Relaxed structures: Pmmn TaNi3(010) on P63/mmc Mg(10-11)

3 cells of TaNi3(010) on 3 of Mg(10-11), with [101] along [2-1-1-3]; the film is strained by −0.7% and −1.0% in the plane and +0.8% along its normal. The learned potential PET-MAD placed the film on the substrate, for up to three pairs of terminations. DFT then relaxed up to 6 Å on each side of the interface, with the rest of the substrate held and the rest of the film rigid, and the same atoms of each slab alone.

The interface (30 Mg, 45 Ni and 15 Ta atoms), relaxed in r2SCAN+rVV10:
90
Lattice="1.5709 5.9012 0 -9.4253 0 0 0 0 36" pbc="T T F"
Mg -6.28 1.499 6.531
Mg -3.138 1.499 6.531
Mg 0.004 1.499 6.531
Mg -6.28 4.687 6.877
Mg -3.138 4.687 6.877
Mg 0.004 4.687 6.877
Mg -7.851 2.832 8.914
Mg -4.709 2.832 8.914
Mg -1.567 2.832 8.914
Mg -6.282 0.087 9.335
Mg -3.141 0.087 9.335
Mg 0.001 0.087 9.335
Mg -6.284 4.136 11.342
Mg -3.142 4.136 11.342
Mg 0 4.136 11.342
Mg -7.854 1.394 11.744
Mg -4.713 1.394 11.744
Mg -1.571 1.394 11.744
Mg -4.877 5.257 13.776
Mg -7.91 5.497 13.862
Mg -1.619 5.655 13.853
Mg 0.189 2.751 14.137
Mg -2.946 2.895 14.06
Mg -6.088 2.353 14.201
Mg -1.521 1.394 16.267
Mg -3.519 5.674 16.389
Mg -7.288 3.866 16.461
Mg -7.891 0.736 16.567
Mg -0.771 4.337 16.708
Mg -4.252 2.601 16.771
Ni -3.181 0.464 18.127
Ni 0.46 2.455 18.106
Ni -5.309 4.495 18.13
Ni -0.614 0.083 18.155
Ni -6.414 2.159 18.18
Ni -2.809 4.141 18.271
Ni -7.947 0.577 19.337
Ta -1.716 2.133 19.349
Ta -5.401 0.212 19.413
Ni -4.279 2.524 19.368
Ta -7.475 4.101 19.431
Ni -0.607 4.471 19.351
Ni -0.669 0.171 20.664
Ni -3.165 0.445 20.67
Ni -6.432 2.138 20.696
Ni 0.485 2.408 20.674
Ni -2.754 4.097 20.697
Ni -5.257 4.38 20.684
Ni -5.331 0.078 21.94
Ta -7.867 0.41 21.905
Ni -1.666 2.045 21.92
Ta -4.196 2.374 21.918
Ni -7.425 4.015 21.944
Ta -0.532 4.345 21.908
Ni -0.667 0.167 23.2
Ni -3.163 0.437 23.192
Ni -6.43 2.131 23.208
Ni 0.496 2.403 23.191
Ni -2.759 4.099 23.208
Ni -5.259 4.37 23.198
Ta -5.393 0.193 24.47
Ni -7.927 0.523 24.471
Ta -1.728 2.16 24.47
Ni -4.262 2.49 24.471
Ta -7.488 4.127 24.47
Ni -0.596 4.457 24.471
Ni -0.669 0.17 25.728
Ni -3.166 0.437 25.746
Ni -6.429 2.137 25.728
Ni 0.499 2.404 25.746
Ni -2.764 4.104 25.728
Ni -5.261 4.371 25.746
Ni -5.334 0.079 27.017
Ta -7.869 0.408 27.037
Ni -1.669 2.046 27.017
Ta -4.204 2.375 27.037
Ni -7.428 4.013 27.017
Ta -0.538 4.342 27.037
Ni -0.675 0.178 28.31
Ni -3.157 0.417 28.304
Ni -6.435 2.145 28.31
Ni 0.508 2.384 28.304
Ni -2.77 4.112 28.31
Ni -5.252 4.351 28.304
Ta -5.408 0.224 29.409
Ta -1.742 2.191 29.409
Ta -7.502 4.158 29.409
Ni -7.909 0.484 29.512
Ni -4.243 2.451 29.512
Ni -0.578 4.418 29.512

The strained slab of Pmmn TaNi3(010) alone (45 Ni and 15 Ta atoms), relaxed in r2SCAN+rVV10:
60
Lattice="1.5709 5.9012 0 -9.4253 0 0 0 0 25.6" pbc="T T F"
Ni -0.693 0.202 7.145
Ni -6.453 2.169 7.145
Ni -2.788 4.136 7.145
Ni -3.179 0.448 7.193
Ni 0.487 2.415 7.193
Ni -5.273 4.382 7.193
Ni -7.934 0.525 8.211
Ni -4.269 2.492 8.211
Ni -0.604 4.459 8.211
Ta -5.408 0.208 8.344
Ta -1.742 2.175 8.344
Ta -7.503 4.143 8.344
Ni -0.676 0.177 9.602
Ni -3.166 0.434 9.628
Ni -6.436 2.144 9.602
Ni 0.5 2.401 9.628
Ni -2.77 4.111 9.602
Ni -5.26 4.368 9.628
Ta -7.865 0.408 10.829
Ta -4.199 2.375 10.829
Ta -0.534 4.342 10.829
Ni -5.336 0.086 10.86
Ni -1.67 2.053 10.86
Ni -7.43 4.02 10.86
Ni -0.669 0.167 12.121
Ni -3.166 0.436 12.12
Ni -6.429 2.134 12.121
Ni 0.5 2.403 12.12
Ni -2.763 4.101 12.121
Ni -5.26 4.37 12.12
Ta -5.395 0.194 13.39
Ni -7.929 0.524 13.39
Ta -1.73 2.161 13.39
Ni -4.263 2.491 13.39
Ta -7.49 4.128 13.39
Ni -0.598 4.458 13.39
Ni -0.671 0.17 14.647
Ni -6.431 2.138 14.647
Ni -2.766 4.105 14.647
Ni -3.168 0.438 14.665
Ni 0.497 2.405 14.665
Ni -5.263 4.372 14.665
Ni -5.336 0.08 15.937
Ni -1.671 2.047 15.937
Ni -7.43 4.014 15.937
Ta -7.871 0.409 15.956
Ta -4.206 2.376 15.956
Ta -0.54 4.343 15.956
Ni -0.677 0.178 17.23
Ni -3.159 0.418 17.223
Ni -6.437 2.146 17.23
Ni 0.506 2.385 17.223
Ni -2.772 4.113 17.23
Ni -5.253 4.352 17.223
Ta -5.41 0.225 18.328
Ta -1.744 2.192 18.328
Ta -7.504 4.159 18.328
Ni -7.91 0.484 18.431
Ni -4.245 2.451 18.431
Ni -0.58 4.418 18.431

The interface (30 Mg, 45 Ni and 15 Ta atoms), relaxed in r2SCAN+rVV10:
90
Lattice="1.5709 5.9012 0 -9.4253 0 0 0 0 38.4" pbc="T T F"
Mg -6.28 1.499 7.402
Mg -3.138 1.499 7.402
Mg 0.004 1.499 7.402
Mg -6.28 4.687 7.748
Mg -3.138 4.687 7.748
Mg 0.004 4.687 7.748
Mg -7.851 2.832 9.785
Mg -4.709 2.832 9.785
Mg -1.567 2.832 9.785
Mg -6.282 0.087 10.206
Mg -3.141 0.087 10.206
Mg 0.001 0.087 10.206
Mg -6.284 4.136 12.213
Mg -3.142 4.136 12.213
Mg 0 4.136 12.213
Mg -7.854 1.394 12.615
Mg -4.713 1.394 12.615
Mg -1.571 1.394 12.615
Mg -7.915 5.327 14.635
Mg -4.753 5.613 14.554
Mg -1.661 5.393 14.744
Mg -3.048 2.659 14.93
Mg 0.144 2.529 15.055
Mg -6.174 2.863 15.206
Mg -7.828 0.478 17.147
Mg -1.606 0.56 17.072
Mg -3.923 4.623 17.191
Mg -4.555 1.561 17.379
Mg -1.299 3.49 17.413
Mg -7.841 3.751 17.88
Ni 0.148 1.643 18.776
Ni -5.489 3.493 18.813
Ni -1.88 5.521 18.777
Ni -6.508 5.417 19.735
Ni -4.363 1.472 19.909
Ta -6.86 1.688 19.938
Ni -0.702 3.501 19.879
Ta -3.213 3.684 19.986
Ta 0.404 5.745 19.962
Ni -7.927 3.748 21.083
Ni 0.304 1.558 21.196
Ni -2.172 1.795 21.206
Ni -5.475 3.506 21.215
Ni -1.805 5.488 21.223
Ni -4.286 5.691 21.155
Ta -4.429 1.56 22.439
Ni -6.955 1.88 22.428
Ta -0.738 3.534 22.426
Ta -6.518 5.49 22.383
Ni 0.393 5.812 22.447
Ni -3.276 3.839 22.459
Ni 0.319 1.528 23.701
Ni -2.18 1.795 23.727
Ni -5.455 3.501 23.708
Ni -7.941 3.766 23.702
Ni -1.783 5.465 23.716
Ni -4.29 5.725 23.715
Ni -4.348 1.44 24.982
Ta -6.882 1.769 24.982
Ni -0.682 3.407 24.982
Ta -3.216 3.736 24.982
Ni -6.442 5.374 24.982
Ta 0.449 5.703 24.982
Ni -2.182 1.796 26.242
Ni -7.942 3.763 26.242
Ni -4.277 5.73 26.242
Ni 0.316 1.527 26.251
Ni -5.444 3.494 26.251
Ni -1.778 5.461 26.251
Ta -4.41 1.557 27.544
Ni -6.94 1.879 27.521
Ta -0.744 3.524 27.544
Ni -3.275 3.846 27.521
Ta -6.504 5.491 27.544
Ni 0.391 5.813 27.521
Ni 0.296 1.562 28.719
Ni -5.464 3.529 28.719
Ni -1.799 5.496 28.719
Ni -2.177 1.784 28.819
Ni -7.937 3.751 28.819
Ni -4.272 5.718 28.819
Ta -6.872 1.744 29.986
Ta -3.207 3.711 29.986
Ta 0.459 5.678 29.986
Ni -4.374 1.49 30.111
Ni -0.709 3.457 30.111
Ni -6.469 5.424 30.111
Ni 0.283 1.565 31.06
Ni -5.477 3.532 31.06
Ni -1.812 5.499 31.06

The strained slab of Pmmn TaNi3(010) alone (45 Ni and 15 Ta atoms), relaxed in r2SCAN+rVV10:
60
Lattice="1.5709 5.9012 0 -9.4253 0 0 0 0 25.6" pbc="T T F"
Ni 0.288 1.556 6.724
Ni -5.473 3.522 6.724
Ni -1.809 5.488 6.723
Ni -4.382 1.488 7.644
Ni -0.717 3.456 7.644
Ni -6.477 5.423 7.644
Ta -6.867 1.726 7.8
Ta -3.203 3.694 7.8
Ta 0.463 5.661 7.8
Ni -2.182 1.777 8.955
Ni -7.942 3.744 8.954
Ni -4.277 5.711 8.955
Ni 0.282 1.571 9.058
Ni -5.478 3.538 9.058
Ni -1.812 5.505 9.058
Ta -4.428 1.569 10.23
Ta -0.763 3.537 10.229
Ta -6.523 5.503 10.229
Ni -6.952 1.882 10.261
Ni -3.286 3.849 10.261
Ni 0.379 5.816 10.261
Ni 0.3 1.536 11.531
Ni -2.194 1.799 11.535
Ni -5.46 3.503 11.532
Ni -7.954 3.767 11.535
Ni -1.794 5.47 11.531
Ni -4.289 5.733 11.535
Ni -4.36 1.442 12.801
Ta -6.894 1.772 12.8
Ni -0.695 3.409 12.801
Ta -3.229 3.739 12.8
Ni -6.455 5.376 12.801
Ta 0.437 5.706 12.8
Ni 0.303 1.529 14.069
Ni -2.195 1.799 14.06
Ni -5.456 3.496 14.069
Ni -7.955 3.766 14.06
Ni -1.791 5.463 14.069
Ni -4.289 5.733 14.06
Ni -6.952 1.881 15.34
Ni -3.287 3.849 15.34
Ni 0.378 5.816 15.34
Ta -4.422 1.559 15.363
Ta -0.757 3.526 15.363
Ta -6.517 5.493 15.363
Ni 0.283 1.565 16.538
Ni -5.477 3.532 16.538
Ni -1.811 5.499 16.538
Ni -2.19 1.787 16.637
Ni -7.95 3.754 16.637
Ni -4.284 5.721 16.637
Ta -6.885 1.746 17.805
Ta -3.219 3.713 17.805
Ta 0.446 5.68 17.805
Ni -4.387 1.493 17.929
Ni -0.721 3.46 17.929
Ni -6.481 5.427 17.929
Ni 0.27 1.568 18.878
Ni -5.49 3.535 18.878
Ni -1.824 5.502 18.878

The interface (30 Mg, 45 Ni and 15 Ta atoms), relaxed in r2SCAN+rVV10:
90
Lattice="1.5709 5.9012 0 -9.4253 0 0 0 0 38.4" pbc="T T F"
Mg -6.28 1.499 7.624
Mg -3.138 1.499 7.624
Mg 0.004 1.499 7.624
Mg -6.28 4.687 7.97
Mg -3.138 4.687 7.97
Mg 0.004 4.687 7.97
Mg -7.851 2.832 10.007
Mg -4.709 2.832 10.007
Mg -1.567 2.832 10.007
Mg -6.282 0.087 10.427
Mg -3.141 0.087 10.427
Mg 0.001 0.087 10.427
Mg -6.284 4.136 12.434
Mg -3.142 4.136 12.434
Mg 0 4.136 12.434
Mg -7.854 1.394 12.837
Mg -4.713 1.394 12.837
Mg -1.571 1.394 12.837
Mg -1.705 5.297 14.88
Mg -4.754 5.446 14.918
Mg 1.501 5.646 14.938
Mg 0.192 2.88 15.147
Mg -6.113 2.728 15.236
Mg -2.974 2.446 15.293
Mg -7.797 1.211 17.277
Mg -4.759 0.775 17.506
Mg -0.421 5.704 17.562
Mg -4.267 3.901 17.664
Mg -7.226 4.234 17.696
Mg -1.108 2.627 17.82
Ni -6.915 0.037 19.343
Ni -3.325 2.118 19.374
Ni 0.322 4.11 19.479
Ta 0.001 0.427 19.703
Ta -5.896 2.332 19.683
Ta -2.187 4.441 19.714
Ni -2.298 0.257 20.78
Ni -4.804 0.484 20.821
Ni -8.096 2.21 20.829
Ni -1.14 2.45 20.756
Ni -4.43 4.133 20.774
Ni -6.901 4.38 20.79
Ta -7.04 0.227 22.017
Ta -3.366 2.214 22.013
Ta 0.283 4.186 22.042
Ni -0.147 0.576 22.106
Ni -5.903 2.523 22.103
Ni -2.243 4.508 22.109
Ni -2.318 0.233 23.338
Ni -8.075 2.185 23.344
Ni -1.152 2.462 23.343
Ni -4.413 4.155 23.331
Ni -6.91 4.421 23.347
Ni -4.816 0.494 23.355
Ni -6.983 0.132 24.604
Ta -0.086 0.461 24.62
Ni -3.317 2.108 24.606
Ta -5.846 2.428 24.62
Ni 0.349 4.069 24.611
Ta -2.182 4.397 24.621
Ni -2.318 0.224 25.887
Ni -4.817 0.492 25.878
Ni -8.078 2.191 25.887
Ni -1.152 2.459 25.878
Ni -4.412 4.158 25.887
Ni -6.912 4.426 25.878
Ni -0.153 0.579 27.142
Ni -5.913 2.547 27.142
Ni -2.247 4.514 27.142
Ta -7.044 0.249 27.17
Ta -3.379 2.216 27.17
Ta 0.287 4.183 27.17
Ni -2.317 0.224 28.372
Ni -4.82 0.501 28.39
Ni -8.077 2.191 28.372
Ni -1.154 2.468 28.39
Ni -4.411 4.158 28.372
Ni -6.914 4.435 28.39
Ni -6.979 0.128 29.749
Ta -0.093 0.476 29.661
Ni -3.313 2.095 29.749
Ta -5.853 2.444 29.661
Ni 0.352 4.062 29.749
Ta -2.188 4.411 29.661
Ni -2.302 0.199 30.824
Ni -4.807 0.473 30.84
Ni -8.062 2.166 30.824
Ni -1.141 2.44 30.84
Ni -4.397 4.133 30.824
Ni -6.901 4.407 30.84

The strained slab of Pmmn TaNi3(010) alone (45 Ni and 15 Ta atoms), relaxed in r2SCAN+rVV10:
60
Lattice="1.5709 5.9012 0 -9.4253 0 0 0 0 25.6" pbc="T T F"
Ni -6.989 0.165 7.128
Ni -3.323 2.132 7.128
Ni 0.342 4.099 7.128
Ta -0.05 0.405 7.291
Ta -5.81 2.372 7.291
Ta -2.144 4.339 7.291
Ni -2.321 0.243 8.363
Ni -4.795 0.468 8.388
Ni -8.081 2.21 8.363
Ni -1.129 2.435 8.388
Ni -4.415 4.177 8.363
Ni -6.889 4.402 8.388
Ta -7.039 0.256 9.616
Ta -3.374 2.223 9.616
Ta 0.292 4.19 9.616
Ni -0.142 0.578 9.669
Ni -5.902 2.545 9.669
Ni -2.237 4.512 9.669
Ni -2.313 0.234 10.93
Ni -4.808 0.49 10.949
Ni -8.073 2.201 10.93
Ni -1.142 2.458 10.949
Ni -4.407 4.168 10.93
Ni -6.902 4.425 10.949
Ni -6.979 0.142 12.197
Ta -0.082 0.466 12.213
Ni -3.313 2.109 12.197
Ta -5.842 2.433 12.213
Ni 0.352 4.077 12.197
Ta -2.176 4.4 12.213
Ni -2.313 0.227 13.48
Ni -4.812 0.496 13.471
Ni -8.073 2.194 13.48
Ni -1.147 2.463 13.471
Ni -4.407 4.161 13.48
Ni -6.906 4.43 13.471
Ni -0.148 0.583 14.735
Ni -5.907 2.55 14.735
Ni -2.242 4.517 14.735
Ta -7.039 0.252 14.763
Ta -3.373 2.219 14.763
Ta 0.292 4.186 14.763
Ni -2.312 0.227 15.965
Ni -4.815 0.504 15.983
Ni -8.072 2.194 15.965
Ni -1.149 2.471 15.983
Ni -4.406 4.161 15.965
Ni -6.909 4.438 15.983
Ni -6.973 0.131 17.342
Ta -0.088 0.48 17.254
Ni -3.308 2.098 17.342
Ta -5.848 2.447 17.254
Ni 0.357 4.066 17.342
Ta -2.183 4.414 17.254
Ni -2.297 0.203 18.417
Ni -4.801 0.476 18.433
Ni -8.057 2.17 18.417
Ni -1.136 2.443 18.433
Ni -4.391 4.137 18.417
Ni -6.896 4.41 18.433
